Relaxed point defects in MgB2C2 (P-3m1)

Each is one defect in a periodic cell, named by the atoms that it adds and removes. Nearby atoms may have rearranged, and its site needn't be the most stable one. Unless it was free, the lattice is the bulk crystal's, which may come from another functional.

Be in place of one B atom (B47BeC48Mg24, charge +1), loosely relaxed in r2SCAN:
120
Lattice="8.4542 4.881 0 0 9.7621 0 0 0 10.7189" pbc="T T T"
C 0.01 1.623 1.533
C 1.419 4.068 1.585
C 4.234 4.066 1.581
C 0.005 6.503 1.582
C 2.825 6.507 1.577
C 5.637 6.509 1.586
C 1.413 8.941 1.582
C 4.23 8.947 1.587
C 7.046 8.949 1.586
C 2.829 11.39 1.583
C 5.641 11.386 1.577
C 7.052 13.822 1.586
B 2.802 8.14 1.949
B 4.213 10.58 1.949
B 7.031 10.581 1.95
B 1.384 0.823 1.992
B 2.803 3.255 1.956
B 5.619 3.254 1.954
B 1.397 5.702 1.953
B 4.212 5.697 1.95
B 7.033 5.704 2.001
B 5.623 8.139 1.958
B 8.435 8.132 2
B 8.443 13.021 1.957
Be 0.022 1.62 3.341
B 1.427 4.087 3.406
B 4.237 4.059 3.412
B 0.018 6.512 3.411
B 2.842 6.499 3.409
B 5.633 6.483 3.416
B 1.467 8.932 3.416
B 4.257 8.937 3.411
B 7.073 8.978 3.418
B 2.865 11.358 3.415
B 5.66 11.385 3.409
B 7.045 13.813 3.405
C 2.817 3.253 3.772
C 1.413 5.715 3.773
C 4.205 5.687 3.775
C 6.963 5.651 3.783
C 0.002 8.137 3.773
C 2.833 8.112 3.777
C 5.637 8.136 3.777
C 8.449 8.228 3.782
C 1.487 10.53 3.779
C 4.253 10.576 3.777
C 7.039 10.602 3.776
C 5.62 13.006 3.774
Mg 0.005 0.018 5.328
Mg 1.395 2.428 5.327
Mg 7.06 7.315 5.336
Mg 4.22 2.437 5.373
Mg -0.001 4.891 5.372
Mg 2.812 4.879 5.372
Mg 5.627 4.878 5.372
Mg 1.41 7.329 5.372
Mg 4.232 7.318 5.374
Mg 2.826 9.758 5.368
Mg 5.641 9.761 5.374
Mg 7.045 12.21 5.372
C 0.002 1.626 6.929
C 2.817 1.628 6.932
C 1.409 4.066 6.93
C 4.226 4.068 6.935
C 7.046 4.069 6.93
C 0 6.51 6.935
C 2.818 6.508 6.937
C 5.639 6.508 6.932
C 1.409 8.948 6.932
C 4.23 8.948 6.936
C 7.047 8.948 6.932
C 5.636 11.39 6.937
B 1.408 0.813 7.282
B 0 3.252 7.284
B 2.813 3.252 7.285
B 5.635 3.255 7.293
B 1.408 5.694 7.293
B 4.227 5.696 7.294
B 7.047 5.695 7.284
B 2.818 8.136 7.293
B 5.64 8.134 7.287
B 4.225 10.576 7.293
B 7.044 10.576 7.294
B 8.453 13.021 7.285
B 0.008 1.625 8.776
B 1.414 4.065 8.782
B 4.232 4.066 8.785
B 0.006 6.508 8.785
B 2.824 6.506 8.785
B 5.645 6.505 8.782
B 1.415 8.947 8.781
B 4.236 8.946 8.785
B 7.054 8.946 8.782
B 2.823 11.387 8.782
B 5.642 11.388 8.785
B 7.051 13.83 8.783
C 0.005 3.253 9.135
C 2.822 3.253 9.141
C 1.413 5.693 9.14
C 4.232 5.693 9.139
C 7.05 5.693 9.135
C 0.004 8.135 9.141
C 2.825 8.134 9.14
C 5.644 8.132 9.141
C 1.416 10.572 9.135
C 4.232 10.573 9.14
C 7.05 10.575 9.139
C 5.64 13.016 9.14
Mg 0.007 0.008 10.711
Mg 1.407 2.432 10.711
Mg 0.004 4.87 10.714
Mg 2.822 4.877 10.706
Mg 5.648 4.884 10.715
Mg 1.413 7.323 10.706
Mg 4.237 7.32 10.706
Mg 7.061 7.314 10.714
Mg 2.817 9.764 10.714
Mg 5.643 9.756 10.707
Mg 4.229 12.2 10.705
Mg 7.051 12.203 10.707
